Relaxed point defects in ErCu2Si2 (I4/mmm)

Each is one defect in a periodic cell, named by the atoms that it adds and removes. Nearby atoms may have rearranged, and its site needn't be the most stable one. Unless it was free, the lattice is the bulk crystal's, which may come from another functional.

One interstitial H atom (Cu4Er2HSi4), relaxed in r2SCAN with the lattice free:
11
Lattice="3.9637 3.9671 -0.0052 3.9747 -3.9781 0.0033 5.9633 -5.9619 -4.926" pbc="T T T"
Si 7.957 -7.863 -3.77
Si 7.937 -3.911 -3.809
Cu 9.919 -4.051 -2.58
Cu 7.946 -5.876 -2.477
Cu 5.971 -3.968 -2.538
Cu 7.931 -1.917 -2.495
Si 5.955 -2.06 -1.201
Si 1.977 -1.905 -1.201
H 5.953 0.36 -0.959
Er 3.976 -3.954 -0.004
Er 3.963 0.016 -0.036
